Relaxed structures from a DFT study of atomic Cl adsorbed on Ge(110), with one H on each top Ge atom

They can include metastable forms and reference structures, such as a clean host or a free molecule. Learned potentials proposed many of the starting structures, and made any amorphous part.

A slab (ClGe60H24, net moment 1 μB), relaxed in r2SCAN+rVV10 with the first 24 atoms held:
85
Lattice="11.9997 0 0 0 11.3135 0 0 0 27" pbc="T T F"
H 2 0.518 5
H 6 0.518 5
H 10 0.518 5
H 0 3.724 5
H 4 3.724 5
H 8 3.724 5
H 2 6.175 5
H 6 6.175 5
H 10 6.175 5
H 0 9.381 5
H 4 9.381 5
H 8 9.381 5
Ge 2 1.414 6.253
Ge 6 1.414 6.253
Ge 10 1.414 6.253
Ge 0 2.828 6.253
Ge 4 2.828 6.253
Ge 8 2.828 6.253
Ge 2 7.071 6.253
Ge 6 7.071 6.253
Ge 10 7.071 6.253
Ge 0 8.485 6.253
Ge 4 8.485 6.253
Ge 8 8.485 6.253
Ge 0 4.24 8.236
Ge 3.998 4.245 8.233
Ge 8.002 4.245 8.233
Ge 1.999 5.657 8.234
Ge 6 5.655 8.233
Ge 10.001 5.657 8.234
Ge 0 9.896 8.235
Ge 3.997 9.897 8.236
Ge 8.003 9.897 8.236
Ge 1.998 11.312 8.234
Ge 6 11.301 8.223
Ge 10.002 11.312 8.234
Ge 1.999 1.41 10.227
Ge 6 1.418 10.209
Ge 10 1.41 10.227
Ge 0 2.827 10.23
Ge 3.999 2.825 10.22
Ge 8.001 2.825 10.22
Ge 1.996 7.063 10.234
Ge 6 7.067 10.228
Ge 10.004 7.063 10.234
Ge 0 8.485 10.231
Ge 4.001 8.481 10.227
Ge 7.999 8.481 10.227
Ge 0 4.232 12.229
Ge 4.011 4.229 12.217
Ge 7.988 4.229 12.216
Ge 2.004 5.643 12.226
Ge 9.995 5.643 12.226
Ge 6 5.655 12.223
Ge 0 9.902 12.223
Ge 4.005 9.9 12.231
Ge 7.995 9.9 12.231
Ge 2.005 11.31 12.221
Ge 6 11.307 12.182
Ge 9.995 11.31 12.221
Ge 2.006 1.412 14.2
Ge 9.993 1.412 14.2
Ge 0 2.791 14.196
Ge 1.999 7.082 14.193
Ge 6 7.075 14.2
Ge 10.001 7.082 14.193
Ge 0 8.467 14.188
Ge 4.002 8.462 14.199
Ge 7.998 8.462 14.199
Ge 3.915 2.92 14.275
Ge 8.085 2.92 14.274
H 6 0.392 15.06
Ge 6 1.927 15.071
H 2.005 0.512 15.449
H 9.994 0.513 15.449
H 0 3.687 15.448
H 3.605 3.958 15.37
H 8.394 3.958 15.37
H 6 6.168 15.446
H 0 9.36 15.443
H 4.002 9.36 15.449
H 7.998 9.36 15.449
H 1.989 6.198 15.452
H 10.011 6.197 15.452
Cl 6 2.411 17.217

A slab (ClGe60H24, net moment 1 μB), relaxed in r2SCAN+rVV10 with the first 24 atoms held:
85
Lattice="11.9997 0 0 0 11.3135 0 0 0 27" pbc="T T F"
H 2 0.518 5
H 6 0.518 5
H 10 0.518 5
H 0 3.724 5
H 4 3.724 5
H 8 3.724 5
H 2 6.175 5
H 6 6.175 5
H 10 6.175 5
H 0 9.381 5
H 4 9.381 5
H 8 9.381 5
Ge 2 1.414 6.253
Ge 6 1.414 6.253
Ge 10 1.414 6.253
Ge 0 2.828 6.253
Ge 4 2.828 6.253
Ge 8 2.828 6.253
Ge 2 7.071 6.253
Ge 6 7.071 6.253
Ge 10 7.071 6.253
Ge 0 8.485 6.253
Ge 4 8.485 6.253
Ge 8 8.485 6.253
Ge 2 0.002 8.236
Ge 0.002 4.244 8.234
Ge 3.998 4.244 8.234
Ge 8 4.255 8.223
Ge 2 5.66 8.235
Ge 5.997 5.659 8.236
Ge 10.003 5.659 8.236
Ge 0.001 9.898 8.234
Ge 3.999 9.899 8.234
Ge 8 9.901 8.233
Ge 5.998 11.311 8.233
Ge 10.002 11.311 8.233
Ge 2 1.415 10.23
Ge 5.999 1.417 10.221
Ge 10.001 1.418 10.221
Ge 0 2.832 10.227
Ge 4 2.832 10.227
Ge 8 2.824 10.21
Ge 2 7.07 10.231
Ge 6.001 7.075 10.227
Ge 9.999 7.075 10.227
Ge 0.004 8.492 10.234
Ge 3.996 8.492 10.234
Ge 8 8.489 10.228
Ge 2 0.01 12.229
Ge 6.011 0.013 12.217
Ge 9.989 0.013 12.217
Ge 4.006 4.246 12.221
Ge 8 4.249 12.182
Ge 11.994 4.246 12.221
Ge 2 5.653 12.223
Ge 6.005 5.656 12.232
Ge 9.995 5.656 12.232
Ge 4.004 9.912 12.226
Ge 8 9.901 12.222
Ge 11.996 9.912 12.226
Ge 2 1.451 14.196
Ge 4.006 2.83 14.2
Ge 11.994 2.83 14.2
Ge 2 7.088 14.188
Ge 6.002 7.094 14.199
Ge 9.998 7.094 14.199
Ge 0.002 8.473 14.193
Ge 3.999 8.473 14.193
Ge 8 8.481 14.201
Ge 5.914 1.321 14.275
Ge 10.086 1.321 14.275
Ge 8 2.31 15.073
H 8 3.846 15.081
H 5.605 0.284 15.371
H 10.395 0.284 15.371
H 2 0.555 15.448
H 4.005 3.728 15.45
H 11.994 3.728 15.45
H 2 6.195 15.443
H 6.002 6.196 15.45
H 9.998 6.196 15.45
H 8 9.389 15.445
H 0.012 9.359 15.452
H 3.988 9.358 15.452
Cl 8 1.817 17.216

A slab (ClGe60H24, net moment 1 μB), relaxed in r2SCAN+rVV10 with the first 24 atoms held:
85
Lattice="11.9997 0 0 0 11.3135 0 0 0 27" pbc="T T F"
H 2 0.518 5
H 6 0.518 5
H 10 0.518 5
H 0 3.724 5
H 4 3.724 5
H 8 3.724 5
H 2 6.175 5
H 6 6.175 5
H 10 6.175 5
H 0 9.381 5
H 4 9.381 5
H 8 9.381 5
Ge 2 1.414 6.253
Ge 6 1.414 6.253
Ge 10 1.414 6.253
Ge 0 2.828 6.253
Ge 4 2.828 6.253
Ge 8 2.828 6.253
Ge 2 7.071 6.253
Ge 6 7.071 6.253
Ge 10 7.071 6.253
Ge 0 8.485 6.253
Ge 4 8.485 6.253
Ge 8 8.485 6.253
Ge 5.999 -0.001 8.232
Ge 10 0 8.232
Ge 0.001 4.242 8.234
Ge 3.999 4.242 8.234
Ge 8 4.242 8.235
Ge 2 5.656 8.233
Ge 6 5.654 8.232
Ge 10 5.654 8.232
Ge -0.001 9.898 8.234
Ge 4 9.898 8.234
Ge 8 9.903 8.23
Ge 2 11.311 8.233
Ge 2 1.409 10.227
Ge 5.999 1.412 10.225
Ge 10 1.412 10.225
Ge 0 2.827 10.224
Ge 4 2.827 10.224
Ge 8 2.828 10.228
Ge 2 7.068 10.226
Ge 5.999 7.068 10.228
Ge 10 7.068 10.228
Ge 0.001 8.485 10.227
Ge 3.999 8.485 10.227
Ge 8 8.479 10.22
Ge 5.996 0.001 12.219
Ge 10.002 0.001 12.219
Ge 0.004 4.236 12.222
Ge 3.994 4.237 12.221
Ge 7.999 4.233 12.232
Ge 6.001 5.647 12.215
Ge 9.997 5.647 12.216
Ge 1.999 5.655 12.219
Ge 4 9.896 12.221
Ge 7.999 9.904 12.224
Ge 11.999 9.896 12.221
Ge 2 11.31 12.222
Ge 1.999 1.426 14.194
Ge 5.995 1.421 14.197
Ge 10.002 1.42 14.197
Ge 3.999 2.809 14.193
Ge 7.999 2.798 14.204
Ge 11.999 2.808 14.194
Ge 2 7.082 14.192
Ge 5.997 7.086 14.2
Ge 10.002 7.086 14.2
Ge 0.002 8.469 14.195
Ge 3.997 8.469 14.195
Ge 7.999 8.457 14.178
H 2 0.527 15.444
H 5.984 0.513 15.438
H 10.012 0.512 15.438
H 0.002 3.708 15.443
H 3.997 3.709 15.443
H 2 6.184 15.443
H 6 6.181 15.445
H 9.999 6.181 15.446
H 0.003 9.363 15.447
H 3.996 9.363 15.448
H 7.999 3.7 15.452
H 7.981 9.689 16.184
Cl 7.969 10.303 17.348
